Relaxed structures from a DFT study of Mo(HF)(NH)F3 adsorbed on Mo/N-terminated β-Mo2N(001)

They can include metastable forms and reference structures, such as a clean host or a free molecule. Learned potentials proposed many of the starting structures, and made any amorphous part.

A slab (F4H2Mo73N37), relaxed in rev-vdW-DF2 with the first 72 atoms held:
116
Lattice="12.0037 0 0 -3.0009 9.0027 0 0 0 27.5" pbc="T T F"
Mo 1.511 1.5 6
Mo 7.512 1.5 6
Mo -1.49 4.501 6
Mo 4.511 4.501 6
Mo 1.51 7.502 6
Mo 7.512 7.502 6
N 0.01 0 6.094
N 6.012 0 6.094
N 3.011 3.001 6.094
N 9.013 3.001 6.094
N 0.01 6.002 6.094
N 6.012 6.002 6.094
Mo 4.511 1.5 6.189
Mo 10.513 1.5 6.189
Mo 1.511 4.501 6.189
Mo 7.512 4.501 6.189
Mo -1.49 7.502 6.189
Mo 4.511 7.502 6.189
Mo 3.011 0 7.997
Mo 9.013 0 7.997
Mo 0.01 3.001 7.997
Mo 6.012 3.001 7.997
Mo 3.011 6.002 7.997
Mo 9.013 6.002 7.997
N 1.511 1.5 8.091
N 7.512 1.5 8.091
N -1.49 4.501 8.091
N 4.511 4.501 8.091
N 1.51 7.502 8.091
N 7.512 7.502 8.091
Mo 0.01 0 8.185
Mo 6.012 0 8.185
Mo 3.011 3.001 8.185
Mo 9.013 3.001 8.185
Mo 0.01 6.002 8.185
Mo 6.012 6.002 8.185
Mo 4.511 1.5 9.993
Mo 10.513 1.5 9.993
Mo 1.511 4.501 9.993
Mo 7.512 4.501 9.993
Mo -1.49 7.502 9.993
Mo 4.511 7.502 9.993
N 3.011 0 10.088
N 9.013 0 10.088
N 0.01 3.001 10.088
N 6.012 3.001 10.088
N 3.011 6.002 10.088
N 9.013 6.002 10.088
Mo 1.511 1.5 10.182
Mo 7.512 1.5 10.182
Mo -1.49 4.501 10.182
Mo 4.511 4.501 10.182
Mo 1.51 7.502 10.182
Mo 7.512 7.502 10.182
Mo 0.01 0 11.99
Mo 6.012 0 11.99
Mo 3.011 3.001 11.99
Mo 9.013 3.001 11.99
Mo 0.01 6.002 11.99
Mo 6.012 6.002 11.99
N 4.511 1.5 12.084
N 10.513 1.5 12.084
N 1.511 4.501 12.084
N 7.512 4.501 12.084
N -1.49 7.502 12.084
N 4.511 7.502 12.084
Mo 3.011 0 12.178
Mo 9.013 0 12.178
Mo 0.01 3.001 12.178
Mo 6.012 3.001 12.178
Mo 3.011 6.002 12.178
Mo 9.013 6.002 12.178
N 6.007 0.007 14.042
N 9.025 2.986 14.048
N 6.019 6 14.042
Mo 7.487 1.497 14.126
N 3.001 3.019 14.053
N 0.012 6.006 14.056
Mo 7.515 7.475 14.124
N -2.987 9 14.052
Mo 1.503 1.504 14.156
Mo 10.56 1.536 14.245
Mo -1.48 4.494 14.155
Mo 4.513 4.531 14.156
Mo 7.514 4.478 14.248
Mo 1.531 7.512 14.158
Mo 4.508 1.524 14.251
Mo 1.485 4.486 14.258
Mo -1.494 7.497 14.26
Mo 4.497 7.489 14.251
Mo 0.041 0.017 16.045
Mo 0.01 2.996 15.974
Mo 2.999 2.958 16.042
Mo 6.008 3.006 15.963
Mo 9.026 3.033 16.037
Mo -0.033 5.983 16.049
Mo 9.022 6.001 15.97
Mo 0.001 8.996 15.97
Mo 3.022 6.024 16.074
Mo 5.937 6.051 16.112
Mo 3.069 8.939 16.113
Mo 6.007 8.992 16.09
N 7.491 1.565 16.243
N 7.581 7.467 16.235
N 4.493 4.451 16.273
N 1.445 7.507 16.267
N 1.504 1.504 16.355
N -1.481 4.483 16.355
Mo 4.585 7.575 18.006
N 5.899 8.879 18.118
F 5.871 6.015 18.223
F 3.084 6.086 18.238
F 3.032 8.87 18.223
H 9.392 0.357 18.878
H 3.406 6.407 19.976
F 4.021 7.02 20.37

A slab (F4H2Mo73N37), relaxed in rev-vdW-DF2 with the first 72 atoms held:
116
Lattice="12.0037 0 0 -3.0009 9.0027 0 0 0 27.5" pbc="T T F"
Mo 1.511 1.5 6
Mo 7.512 1.5 6
Mo -1.49 4.501 6
Mo 4.511 4.501 6
Mo 1.51 7.502 6
Mo 7.512 7.502 6
N 0.01 0 6.094
N 6.012 0 6.094
N 3.011 3.001 6.094
N 9.013 3.001 6.094
N 0.01 6.002 6.094
N 6.012 6.002 6.094
Mo 4.511 1.5 6.189
Mo 10.513 1.5 6.189
Mo 1.511 4.501 6.189
Mo 7.512 4.501 6.189
Mo -1.49 7.502 6.189
Mo 4.511 7.502 6.189
Mo 3.011 0 7.997
Mo 9.013 0 7.997
Mo 0.01 3.001 7.997
Mo 6.012 3.001 7.997
Mo 3.011 6.002 7.997
Mo 9.013 6.002 7.997
N 1.511 1.5 8.091
N 7.512 1.5 8.091
N -1.49 4.501 8.091
N 4.511 4.501 8.091
N 1.51 7.502 8.091
N 7.512 7.502 8.091
Mo 0.01 0 8.185
Mo 6.012 0 8.185
Mo 3.011 3.001 8.185
Mo 9.013 3.001 8.185
Mo 0.01 6.002 8.185
Mo 6.012 6.002 8.185
Mo 4.511 1.5 9.993
Mo 10.513 1.5 9.993
Mo 1.511 4.501 9.993
Mo 7.512 4.501 9.993
Mo -1.49 7.502 9.993
Mo 4.511 7.502 9.993
N 3.011 0 10.088
N 9.013 0 10.088
N 0.01 3.001 10.088
N 6.012 3.001 10.088
N 3.011 6.002 10.088
N 9.013 6.002 10.088
Mo 1.511 1.5 10.182
Mo 7.512 1.5 10.182
Mo -1.49 4.501 10.182
Mo 4.511 4.501 10.182
Mo 1.51 7.502 10.182
Mo 7.512 7.502 10.182
Mo 0.01 0 11.99
Mo 6.012 0 11.99
Mo 3.011 3.001 11.99
Mo 9.013 3.001 11.99
Mo 0.01 6.002 11.99
Mo 6.012 6.002 11.99
N 4.511 1.5 12.084
N 10.513 1.5 12.084
N 1.511 4.501 12.084
N 7.512 4.501 12.084
N -1.49 7.502 12.084
N 4.511 7.502 12.084
Mo 3.011 0 12.178
Mo 9.013 0 12.178
Mo 0.01 3.001 12.178
Mo 6.012 3.001 12.178
Mo 3.011 6.002 12.178
Mo 9.013 6.002 12.178
N 6.012 0 14.026
N 3.004 3.008 14.048
N -0.001 6.014 14.049
N 0.011 0.003 14.055
Mo 7.497 1.483 14.131
N 9.015 2.997 14.052
N 6.023 5.987 14.052
Mo 1.522 7.527 14.133
Mo 1.526 1.512 14.156
Mo -1.496 4.505 14.155
Mo 4.505 4.477 14.16
Mo 7.545 4.528 14.249
Mo 4.516 7.484 14.248
Mo 7.519 7.499 14.158
Mo 4.516 1.498 14.26
Mo 10.514 1.503 14.26
Mo 1.506 4.519 14.252
Mo -1.525 7.48 14.25
Mo 9.017 0.008 15.972
Mo -0.001 3.001 15.972
Mo 9.048 3.026 16.045
Mo -0.005 5.968 16.039
Mo 3.006 6.007 15.964
Mo 6.013 6.044 16.041
Mo 9.008 6.004 15.971
Mo 8.969 8.994 16.048
Mo 3.03 0.041 16.068
Mo 3.055 2.968 16.115
Mo 5.98 2.974 16.069
Mo 5.972 0.03 16.162
N 7.575 1.509 16.24
N 1.443 1.518 16.265
N 4.508 4.563 16.276
N 1.488 7.45 16.25
N -1.5 4.516 16.354
N 7.513 7.496 16.355
Mo 4.571 1.445 18.02
N 5.878 0.128 18.183
F 3.021 0.163 18.197
F 5.866 2.983 18.198
F 3.075 2.948 18.264
H 3.311 8.697 19.005
H 3.392 2.616 19.978
F 4 2.01 20.393
